Relaxed structures from a DFT study of these cases:
- MoO2Cl2 adsorbed on a full inhibitor layer of ethanol (bound by EtOH → C2H5O* + ½ H2; 6.7 per nm²) on bare TiN(100)
- the reaction [C2H5O]* + MoO2Cl2 → Cl* + [C2H5O]MoO2Cl at a full inhibitor layer of ethanol (bound by EtOH → C2H5O* + ½ H2; 6.7 per nm²) on bare TiN(100)
- MoO2Cl2 adsorbed on a full inhibitor layer of ethanol (bound by EtOH → C2H5O* + ½ H2; 6.7 per nm²), less one molecule per cell, on bare TiN(100)
- the reaction [C2H5O]* + MoO2Cl2 → Cl* + [C2H5O]MoO2Cl at a full inhibitor layer of ethanol (bound by EtOH → C2H5O* + ½ H2; 6.7 per nm²), less one molecule per cell, on bare TiN(100)

They can include metastable forms and reference structures, such as a clean host or a free molecule. Learned potentials proposed many of the starting structures, and made any amorphous part.

A slab (C24Cl2H60MoN80O14Ti80), relaxed in r2SCAN+rVV10 with the first 80 atoms held:
261
Lattice="13.3585 0 0 0 13.3585 0 0 0 27.5" pbc="T T F"
N 0 0 6
N 6.679 0 6
Ti 4.676 0.668 6
Ti 11.355 0.668 6
N 2.672 1.336 6
N 9.351 1.336 6
Ti 0.668 2.004 6
Ti 7.347 2.004 6
N 5.343 2.672 6
N 12.023 2.672 6
Ti 3.34 3.34 6
Ti 10.019 3.34 6
N 1.336 4.008 6
N 8.015 4.008 6
Ti 6.011 4.676 6
Ti 12.691 4.676 6
N 4.008 5.343 6
N 10.687 5.343 6
Ti 2.004 6.011 6
Ti 8.683 6.011 6
N 0 6.679 6
N 6.679 6.679 6
Ti 4.676 7.347 6
Ti 11.355 7.347 6
N 2.672 8.015 6
N 9.351 8.015 6
Ti 0.668 8.683 6
Ti 7.347 8.683 6
N 5.343 9.351 6
N 12.023 9.351 6
Ti 3.34 10.019 6
Ti 10.019 10.019 6
N 1.336 10.687 6
N 8.015 10.687 6
Ti 6.011 11.355 6
Ti 12.691 11.355 6
N 4.008 12.023 6
N 10.687 12.023 6
Ti 2.004 12.691 6
Ti 8.683 12.691 6
Ti 0 0 8.112
Ti 6.679 0 8.112
N 4.676 0.668 8.112
N 11.355 0.668 8.112
Ti 2.672 1.336 8.112
Ti 9.351 1.336 8.112
N 0.668 2.004 8.112
N 7.347 2.004 8.112
Ti 5.343 2.672 8.112
Ti 12.023 2.672 8.112
N 3.34 3.34 8.112
N 10.019 3.34 8.112
Ti 1.336 4.008 8.112
Ti 8.015 4.008 8.112
N 6.011 4.676 8.112
N 12.691 4.676 8.112
Ti 4.008 5.343 8.112
Ti 10.687 5.343 8.112
N 2.004 6.011 8.112
N 8.683 6.011 8.112
Ti 0 6.679 8.112
Ti 6.679 6.679 8.112
N 4.676 7.347 8.112
N 11.355 7.347 8.112
Ti 2.672 8.015 8.112
Ti 9.351 8.015 8.112
N 0.668 8.683 8.112
N 7.347 8.683 8.112
Ti 5.343 9.351 8.112
Ti 12.023 9.351 8.112
N 3.34 10.019 8.112
N 10.019 10.019 8.112
Ti 1.336 10.687 8.112
Ti 8.015 10.687 8.112
N 6.011 11.355 8.112
N 12.691 11.355 8.112
Ti 4.008 12.023 8.112
Ti 10.687 12.023 8.112
N 2.004 12.691 8.112
N 8.683 12.691 8.112
Ti 4.663 0.639 10.214
Ti 11.372 0.671 10.213
N 2.675 1.342 10.245
N 9.354 1.333 10.236
Ti 0.667 1.997 10.206
Ti 7.345 2.005 10.216
N 5.343 2.671 10.235
Ti 3.34 3.336 10.217
Ti 10.032 3.369 10.209
N 1.331 4.019 10.245
Ti 6.023 4.709 10.212
Ti 12.67 4.683 10.227
Ti 8.668 5.977 10.216
Ti 1.995 6.052 10.235
Ti 4.66 7.309 10.215
Ti 11.384 7.329 10.21
N 9.355 8.008 10.241
Ti 0.67 8.665 10.242
Ti 7.342 8.68 10.218
N 5.339 9.351 10.24
Ti 3.323 10.022 10.224
Ti 10.016 10.048 10.212
Ti 12.691 11.347 10.243
Ti 6.032 11.384 10.217
Ti 2.019 12.713 10.229
Ti 8.662 12.65 10.214
N 0.007 13.355 10.248
N 6.68 0.005 10.257
N 12.023 2.677 10.252
N 8.013 3.999 10.255
N 3.999 5.336 10.263
N 10.683 5.349 10.259
N 0.002 6.678 10.264
N 6.678 6.684 10.253
N 2.673 8.02 10.266
N 12.021 9.348 10.273
N 1.334 10.688 10.271
N 8.012 10.676 10.256
N 4.011 12.017 10.259
N 10.687 12.029 10.256
Ti 9.348 1.344 12.198
Ti 5.35 2.659 12.198
Ti 1.327 3.993 12.215
Ti 9.322 8.017 12.198
Ti 5.362 9.353 12.199
Ti 0.026 0.096 12.348
N 4.683 0.689 12.3
N 11.343 0.687 12.257
N 0.677 2.025 12.299
N 7.348 1.999 12.294
N 3.335 3.318 12.28
N 10.014 3.318 12.288
N 6.014 4.664 12.293
N 12.699 4.679 12.301
N 1.996 6.008 12.33
N 8.671 6.018 12.285
N 4.685 7.343 12.277
N 11.332 7.358 12.304
N 0.673 8.681 12.314
N 7.344 8.675 12.311
N 3.36 10.018 12.278
N 10.002 10.007 12.284
N 6.028 11.333 12.294
N 12.683 11.362 12.308
N 2.02 12.711 12.288
N 8.678 12.692 12.287
Ti 1.35 10.674 12.373
Ti 10.689 12.017 12.429
Ti 3.988 5.316 12.535
Ti 10.685 5.329 12.523
Ti 11.98 9.291 12.462
Ti 4.012 12.048 12.529
Ti 6.709 13.348 12.541
Ti 2.687 1.356 12.637
Ti 12.006 2.675 12.585
Ti 8.003 4.001 12.551
Ti 6.666 6.659 12.558
Ti 13.354 6.695 12.65
Ti 2.724 8.017 12.611
Ti 8.024 10.666 12.636
O 13.203 13.139 14.241
O 8.004 3.893 14.348
O 4.033 5.025 14.307
O 10.608 5.388 14.319
O 11.997 9.72 14.285
O 4.1 11.973 14.325
O 6.725 0.077 14.358
O 2.632 1.367 14.425
O 12.054 2.658 14.361
O 6.662 6.771 14.38
O 13.245 6.819 14.433
O 2.981 8.015 14.383
O 8.089 10.625 14.412
O 10.648 12.242 14.411
H 10.431 0.92 14.498
Mo 12.585 11.472 14.584
Cl 1.486 10.65 14.789
H 8.966 13.296 14.83
H 4.237 3.102 14.935
C 10.041 0.029 15.017
H 1.243 3.34 15.011
H 5.712 4.122 15.008
H 7.759 8.378 14.976
H 6.203 1.898 15.12
H 0.137 4.757 15.055
H 8.973 6.263 15.146
H 10.457 7.258 15.11
H 6.024 8.586 15.096
H 4.44 10.107 15.061
H 8.416 2.086 15.191
C 4.628 4.103 15.178
C 6.839 7.857 15.249
H 5.774 11.275 15.206
H 4.985 0.623 15.256
C 6.057 0.83 15.336
C 10.062 6.244 15.282
H 1.022 8.245 15.284
C 4.69 11.154 15.294
C 8.558 3.155 15.398
H 9.639 3.343 15.421
H 4.491 7.093 15.37
C 0.421 3.828 15.55
H 1.087 0.83 15.639
C 2.175 0.769 15.625
C 12.578 2.908 15.631
C 0.404 7.417 15.611
C 3.459 7.391 15.552
H 2.434 13.069 15.582
H 2.899 6.466 15.676
C 8.17 10.717 15.808
H 10.278 10.292 15.97
H 12.842 1.949 16.092
H 1.051 6.672 16.083
H 8.236 11.774 16.073
H 11.792 3.366 16.243
H 11.912 8.402 16.176
H 9.251 8.881 16.231
H 7.228 10.344 16.232
C 9.339 9.955 16.397
C 10.319 0.219 16.49
H 0.784 4.07 16.552
C 4.325 4.416 16.633
C 12.774 7.929 16.641
H 11.379 0.359 16.68
C 6.577 0.51 16.725
C 7.898 3.522 16.715
H 11.5 5.602 16.729
C 10.429 5.78 16.679
C 6.883 7.442 16.706
C 4.221 11.491 16.7
H 7.631 0.77 16.821
H 9.794 1.119 16.82
H 6.87 3.168 16.75
H 3.249 4.496 16.796
H 7.878 4.604 16.836
C 3.35 8.235 16.806
C 2.739 1.421 16.866
H 3.829 1.415 16.875
H 9.92 4.857 16.94
H 4.794 5.349 16.939
H 7.716 6.765 16.893
H 2.379 8.722 16.893
H 4.121 8.998 16.853
H 3.179 11.21 16.853
Cl 12.627 11.443 16.94
H 4.319 12.557 16.891
H 6.468 12.808 16.943
H 2.405 2.452 16.964
H 5.962 6.945 17.004
H 9.98 12.733 17.089
H 13.28 8.708 17.215
H 4.704 3.62 17.275
H 12.448 7.165 17.339
H 7.013 8.321 17.341
H 10.172 6.54 17.42
H 4.833 10.963 17.435
H 6.022 1.068 17.483
H 9.374 10.127 17.476
H 8.437 3.085 17.56
H 2.389 0.864 17.739
H 3.479 7.581 17.673

A slab (C24H60N80O12Ti80), relaxed in r2SCAN+rVV10 with the first 80 atoms held:
256
Lattice="13.3585 0 0 0 13.3585 0 0 0 25" pbc="T T F"
N 0 0 6
N 6.679 0 6
Ti 4.676 0.668 6
Ti 11.355 0.668 6
N 2.672 1.336 6
N 9.351 1.336 6
Ti 0.668 2.004 6
Ti 7.347 2.004 6
N 5.343 2.672 6
N 12.023 2.672 6
Ti 3.34 3.34 6
Ti 10.019 3.34 6
N 1.336 4.008 6
N 8.015 4.008 6
Ti 6.011 4.676 6
Ti 12.691 4.676 6
N 4.008 5.343 6
N 10.687 5.343 6
Ti 2.004 6.011 6
Ti 8.683 6.011 6
N 0 6.679 6
N 6.679 6.679 6
Ti 4.676 7.347 6
Ti 11.355 7.347 6
N 2.672 8.015 6
N 9.351 8.015 6
Ti 0.668 8.683 6
Ti 7.347 8.683 6
N 5.343 9.351 6
N 12.023 9.351 6
Ti 3.34 10.019 6
Ti 10.019 10.019 6
N 1.336 10.687 6
N 8.015 10.687 6
Ti 6.011 11.355 6
Ti 12.691 11.355 6
N 4.008 12.023 6
N 10.687 12.023 6
Ti 2.004 12.691 6
Ti 8.683 12.691 6
Ti 0 0 8.112
Ti 6.679 0 8.112
N 4.676 0.668 8.112
N 11.355 0.668 8.112
Ti 2.672 1.336 8.112
Ti 9.351 1.336 8.112
N 0.668 2.004 8.112
N 7.347 2.004 8.112
Ti 5.343 2.672 8.112
Ti 12.023 2.672 8.112
N 3.34 3.34 8.112
N 10.019 3.34 8.112
Ti 1.336 4.008 8.112
Ti 8.015 4.008 8.112
N 6.011 4.676 8.112
N 12.691 4.676 8.112
Ti 4.008 5.343 8.112
Ti 10.687 5.343 8.112
N 2.004 6.011 8.112
N 8.683 6.011 8.112
Ti 0 6.679 8.112
Ti 6.679 6.679 8.112
N 4.676 7.347 8.112
N 11.355 7.347 8.112
Ti 2.672 8.015 8.112
Ti 9.351 8.015 8.112
N 0.668 8.683 8.112
N 7.347 8.683 8.112
Ti 5.343 9.351 8.112
Ti 12.023 9.351 8.112
N 3.34 10.019 8.112
N 10.019 10.019 8.112
Ti 1.336 10.687 8.112
Ti 8.015 10.687 8.112
N 6.011 11.355 8.112
N 12.691 11.355 8.112
Ti 4.008 12.023 8.112
Ti 10.687 12.023 8.112
N 2.004 12.691 8.112
N 8.683 12.691 8.112
Ti 4.672 0.637 10.225
Ti 11.35 0.682 10.218
N 9.348 1.335 10.243
Ti 0.666 2.006 10.216
Ti 7.347 2.004 10.23
N 5.346 2.673 10.246
Ti 3.341 3.328 10.223
Ti 10.026 3.366 10.222
N 1.332 4.019 10.235
Ti 12.652 4.644 10.212
Ti 6.019 4.711 10.223
Ti 2.042 6.036 10.215
Ti 8.674 5.975 10.221
N 0.002 6.668 10.233
Ti 4.668 7.32 10.22
Ti 11.35 7.359 10.219
N 9.348 8.014 10.243
Ti 0.669 8.683 10.213
Ti 7.349 8.685 10.228
N 5.347 9.353 10.243
Ti 3.346 10.013 10.224
Ti 10.023 10.046 10.22
N 1.334 10.698 10.232
Ti 12.652 11.326 10.209
Ti 6.021 11.393 10.221
Ti 2.046 12.718 10.213
Ti 8.673 12.655 10.223
N 0.004 13.347 10.233
N 6.683 0.008 10.263
N 2.676 1.341 10.258
N 12.019 2.666 10.256
N 8.012 4.001 10.263
N 4.01 5.336 10.266
N 10.683 5.351 10.264
N 6.682 6.687 10.263
N 2.675 8.021 10.256
N 12.019 9.346 10.255
N 8.012 10.682 10.263
N 4.012 12.017 10.269
N 10.682 12.03 10.263
Ti 13.354 0.016 12.2
Ti 9.357 1.338 12.214
Ti 5.34 2.67 12.215
Ti 1.33 3.991 12.211
Ti 13.357 6.698 12.199
Ti 9.355 8.018 12.213
Ti 5.342 9.349 12.211
Ti 1.338 10.674 12.199
N 4.673 0.678 12.324
N 11.363 0.676 12.292
N 0.663 2.002 12.293
N 7.347 2.006 12.305
N 3.333 3.328 12.307
N 10.025 3.325 12.312
N 6.016 4.667 12.306
N 12.701 4.673 12.306
N 1.984 6.009 12.319
N 8.68 6.024 12.305
N 4.67 7.363 12.307
N 11.362 7.359 12.305
N 0.668 8.683 12.292
N 7.348 8.685 12.301
N 3.337 10.012 12.314
N 10.025 10.005 12.312
N 6.018 11.346 12.311
N 12.706 11.357 12.309
N 1.985 12.688 12.308
N 8.679 12.701 12.303
Ti 10.71 5.333 12.53
Ti 3.987 5.351 12.534
Ti 10.705 12.01 12.521
Ti 6.695 0.006 12.591
Ti 2.668 1.342 12.556
Ti 12.028 2.661 12.603
Ti 8.005 4.008 12.573
Ti 6.69 6.682 12.567
Ti 2.667 8.021 12.561
Ti 12.03 9.344 12.561
Ti 8 10.687 12.583
Ti 4 12.024 12.574
O 10.696 12.207 14.343
O 6.678 0.125 14.39
O 2.506 1.308 14.38
O 12.088 2.643 14.403
O 8.044 3.924 14.373
O 4.005 5.174 14.354
O 10.729 5.511 14.352
O 6.637 6.83 14.371
O 2.542 7.979 14.374
O 12.182 9.412 14.381
O 8.058 10.567 14.387
O 3.912 11.86 14.374
H 10.195 0.823 14.598
H 4.428 3.206 14.734
H 10.391 7.496 14.731
H 0.065 4.924 14.852
H 3.726 9.895 14.929
H 0.597 0.887 14.998
H 1.203 3.542 15.002
H 0.717 9.861 15.024
H 12.915 11.219 14.994
H 1.73 12.874 14.979
H 6.16 8.696 15.082
H 9.856 9.899 15.094
C 10.113 13.209 15.125
C 1.639 0.585 15.211
H 6.201 1.94 15.195
C 4.625 4.208 15.16
H 5.709 4.381 15.15
H 2.01 6.205 15.215
H 9.088 6.376 15.215
C 10.179 6.507 15.174
H 0.734 7.452 15.183
H 4.875 7.467 15.181
H 8.504 8.747 15.196
C 13.028 10.15 15.225
H 8.541 2.178 15.304
H 9.779 3.447 15.32
C 1.813 7.275 15.343
C 5.953 7.631 15.299
C 8.786 9.805 15.318
H 9.047 12.988 15.257
H 4.995 0.654 15.411
C 6.072 0.869 15.414
C 8.704 3.26 15.416
C 3.674 10.898 15.367
C 0.357 4.071 15.464
C 12.529 3.145 15.631
H 2.646 11.017 15.744
H 11.705 3.693 16.103
H 5.676 10.979 16.111
H 11.893 0.179 16.285
H 12.785 2.303 16.286
H 0.694 4.448 16.434
H 11.874 6.599 16.497
C 4.66 11.034 16.504
C 10.83 13.35 16.454
H 3.012 4.019 16.576
C 4.08 4.234 16.575
C 10.791 6.471 16.56
C 1.961 0.823 16.673
C 6.396 7.3 16.712
C 2.211 7.713 16.74
C 12.69 9.905 16.681
C 8.505 10.249 16.74
C 6.687 0.553 16.766
H 7.732 0.861 16.809
C 8.191 3.726 16.764
H 7.463 7.488 16.843
H 2.989 0.52 16.882
H 1.855 1.877 16.932
H 7.13 3.495 16.881
H 8.318 4.805 16.866
H 6.208 6.247 16.926
H 3.273 7.519 16.903
H 2.028 8.779 16.884
H 12.804 8.851 16.938
H 11.658 10.2 16.876
H 8.729 11.31 16.858
H 10.419 0.828 17.026
H 4.237 5.212 17.033
H 7.461 10.086 17.008
H 4.537 11.989 17.016
H 10.732 12.44 17.048
H 6.639 12.843 16.969
H 10.582 5.521 17.057
H 4.581 3.479 17.188
H 10.385 7.278 17.176
H 4.507 10.231 17.23
H 1.291 0.239 17.31
H 13.347 10.494 17.327
H 5.849 7.908 17.438
H 9.128 9.684 17.439
H 1.641 7.16 17.491
H 6.144 1.082 17.554
H 8.738 3.231 17.571

A slab (C24Cl2H60MoN80O14Ti80), relaxed in r2SCAN+rVV10 with the first 80 atoms held:
261
Lattice="13.3585 0 0 0 13.3585 0 0 0 27.5" pbc="T T F"
N 0 0 6
N 6.679 0 6
Ti 4.676 0.668 6
Ti 11.355 0.668 6
N 2.672 1.336 6
N 9.351 1.336 6
Ti 0.668 2.004 6
Ti 7.347 2.004 6
N 5.343 2.672 6
N 12.023 2.672 6
Ti 3.34 3.34 6
Ti 10.019 3.34 6
N 1.336 4.008 6
N 8.015 4.008 6
Ti 6.011 4.676 6
Ti 12.691 4.676 6
N 4.008 5.343 6
N 10.687 5.343 6
Ti 2.004 6.011 6
Ti 8.683 6.011 6
N 0 6.679 6
N 6.679 6.679 6
Ti 4.676 7.347 6
Ti 11.355 7.347 6
N 2.672 8.015 6
N 9.351 8.015 6
Ti 0.668 8.683 6
Ti 7.347 8.683 6
N 5.343 9.351 6
N 12.023 9.351 6
Ti 3.34 10.019 6
Ti 10.019 10.019 6
N 1.336 10.687 6
N 8.015 10.687 6
Ti 6.011 11.355 6
Ti 12.691 11.355 6
N 4.008 12.023 6
N 10.687 12.023 6
Ti 2.004 12.691 6
Ti 8.683 12.691 6
Ti 0 0 8.112
Ti 6.679 0 8.112
N 4.676 0.668 8.112
N 11.355 0.668 8.112
Ti 2.672 1.336 8.112
Ti 9.351 1.336 8.112
N 0.668 2.004 8.112
N 7.347 2.004 8.112
Ti 5.343 2.672 8.112
Ti 12.023 2.672 8.112
N 3.34 3.34 8.112
N 10.019 3.34 8.112
Ti 1.336 4.008 8.112
Ti 8.015 4.008 8.112
N 6.011 4.676 8.112
N 12.691 4.676 8.112
Ti 4.008 5.343 8.112
Ti 10.687 5.343 8.112
N 2.004 6.011 8.112
N 8.683 6.011 8.112
Ti 0 6.679 8.112
Ti 6.679 6.679 8.112
N 4.676 7.347 8.112
N 11.355 7.347 8.112
Ti 2.672 8.015 8.112
Ti 9.351 8.015 8.112
N 0.668 8.683 8.112
N 7.347 8.683 8.112
Ti 5.343 9.351 8.112
Ti 12.023 9.351 8.112
N 3.34 10.019 8.112
N 10.019 10.019 8.112
Ti 1.336 10.687 8.112
Ti 8.015 10.687 8.112
N 6.011 11.355 8.112
N 12.691 11.355 8.112
Ti 4.008 12.023 8.112
Ti 10.687 12.023 8.112
N 2.004 12.691 8.112
N 8.683 12.691 8.112
Ti 4.668 0.642 10.213
Ti 11.343 0.679 10.218
N 2.674 1.342 10.25
N 9.346 1.338 10.239
Ti 0.668 2.007 10.206
Ti 7.35 2.007 10.234
N 5.35 2.672 10.242
Ti 3.351 3.328 10.218
Ti 10.026 3.368 10.227
N 1.335 4.021 10.23
Ti 6.018 4.715 10.231
Ti 12.648 4.654 10.205
Ti 2.051 6.037 10.209
Ti 8.674 5.979 10.228
N 0.004 6.671 10.23
Ti 4.684 7.335 10.245
Ti 11.345 7.358 10.22
N 9.342 8.018 10.244
Ti 0.663 8.688 10.214
Ti 7.324 8.677 10.245
Ti 3.366 9.995 10.225
Ti 10.034 10.047 10.225
N 1.336 10.696 10.235
Ti 12.644 11.329 10.207
Ti 6.013 11.371 10.231
Ti 2.043 12.714 10.205
Ti 8.685 12.663 10.231
N 0.001 13.349 10.229
N 6.685 0.001 10.276
N 12.019 2.668 10.255
N 8.011 4.003 10.267
N 4.015 5.34 10.267
N 10.681 5.353 10.261
N 6.684 6.683 10.265
N 2.677 8.017 10.258
N 12.02 9.345 10.254
N 5.349 9.35 10.261
N 8.013 10.678 10.278
N 4.009 12.015 10.262
N 10.684 12.031 10.264
Ti 13.355 0.018 12.191
Ti 9.346 1.331 12.219
Ti 5.348 2.649 12.217
Ti 1.334 3.999 12.199
Ti 13.355 6.697 12.192
Ti 9.346 8.019 12.216
Ti 1.331 10.671 12.205
N 4.665 0.67 12.309
N 11.363 0.682 12.3
N 0.664 2.007 12.278
N 7.349 1.985 12.307
N 3.336 3.33 12.29
N 10.028 3.34 12.287
N 6.018 4.655 12.319
N 12.705 4.684 12.288
N 1.985 6.002 12.304
N 8.686 6.018 12.316
N 4.678 7.341 12.312
N 11.358 7.356 12.305
N 0.664 8.684 12.292
N 7.358 8.675 12.311
N 3.315 10.01 12.276
N 10.035 10.026 12.307
N 6.015 11.365 12.307
N 12.714 11.355 12.311
N 1.968 12.701 12.272
N 8.687 12.703 12.34
Ti 5.352 9.363 12.369
Ti 8.022 10.718 12.446
Ti 2.654 1.359 12.543
Ti 3.98 12.049 12.524
Ti 6.681 13.317 12.47
Ti 12.038 2.678 12.562
Ti 8.008 4.004 12.57
Ti 3.998 5.334 12.555
Ti 10.704 5.343 12.564
Ti 2.668 8.007 12.57
Ti 12.028 9.34 12.582
Ti 10.719 12.033 12.59
Ti 6.696 6.678 12.668
H 9.24 9.012 14.274
O 3.646 11.945 14.306
O 2.484 1.408 14.351
H 6.063 1.85 14.386
O 12.108 2.717 14.358
O 8.118 3.732 14.376
O 3.965 5.12 14.357
O 10.751 5.499 14.374
O 6.736 6.638 14.434
O 2.53 7.909 14.353
O 12.153 9.312 14.395
O 10.837 12.223 14.375
O 8.015 10.664 14.46
H 1.673 11.519 14.52
O 6.554 13.225 14.508
H 9.822 2.625 14.567
H 2.785 10.138 14.704
H 13.328 5.067 14.83
Cl 5.29 9.54 14.75
H 4.747 0.78 14.94
H 10.9 0.823 14.939
H 8.302 1.756 14.903
H 3.955 3.146 14.896
H 10.829 7.476 14.891
C 2.65 11.196 14.944
C 5.811 1 15.04
H 0.546 1.388 14.989
C 8.833 2.712 15.036
H 1.133 3.721 15.016
C 8.636 9.508 15.049
H 0.708 9.559 15.04
H 5.47 4.034 15.191
C 4.374 4.102 15.239
H 2.152 6.129 15.24
H 1.444 13.255 15.244
C 1.523 0.985 15.284
C 10.404 6.536 15.266
H 9.31 6.63 15.272
H 0.841 7.323 15.338
C 13.051 9.836 15.346
H 12.975 10.931 15.319
C 1.934 7.188 15.396
H 7.86 8.808 15.353
C 10.657 13.204 15.372
C 0.262 4.225 15.457
C 12.451 3.276 15.595
H 5.212 6.526 15.75
H 9.604 13.197 15.673
C 6.283 6.735 15.767
H 10.401 10.452 15.754
H 11.587 3.816 15.981
Mo 6.69 11.567 15.996
H 6.396 7.767 16.097
C 9.599 9.843 16.157
H 12.682 2.464 16.297
H 12.595 12.966 16.305
H 0.565 4.613 16.432
H 6.975 4.783 16.398
C 6.151 1.438 16.459
H 6.097 2.524 16.514
C 9.051 2.988 16.509
H 10.013 8.906 16.524
C 2.604 11.357 16.453
H 9.575 3.932 16.624
O 5.244 12.219 16.556
C 11.538 12.961 16.582
H 7.156 1.142 16.741
C 1.889 1.417 16.69
C 3.912 4.36 16.662
H 2.829 4.473 16.694
C 7.021 5.821 16.718
H 12.016 6.17 16.654
C 10.932 6.295 16.668
C 2.457 7.648 16.74
H 2.774 12.386 16.75
H 1.838 2.498 16.802
H 8.071 6.1 16.804
H 3.542 7.538 16.778
H 12.816 8.239 16.781
C 12.805 9.328 16.755
H 1.625 11.048 16.822
O 7.921 12.391 16.815
H 2.908 1.1 16.926
H 9.662 2.191 16.94
H 2.224 8.696 16.915
H 3.371 10.746 16.927
H 9.129 10.348 16.995
H 8.123 3.043 17.069
H 4.357 5.26 17.081
H 10.492 5.416 17.135
H 11.304 12.01 17.061
H 5.465 1.016 17.189
H 11.859 9.675 17.158
H 11.375 0.395 17.316
H 4.18 3.515 17.299
H 10.701 7.148 17.307
H 1.212 0.959 17.415
H 0.238 9.682 17.416
H 2.014 7.054 17.543
Cl 6.655 9.812 17.601
H 6.575 5.915 17.711
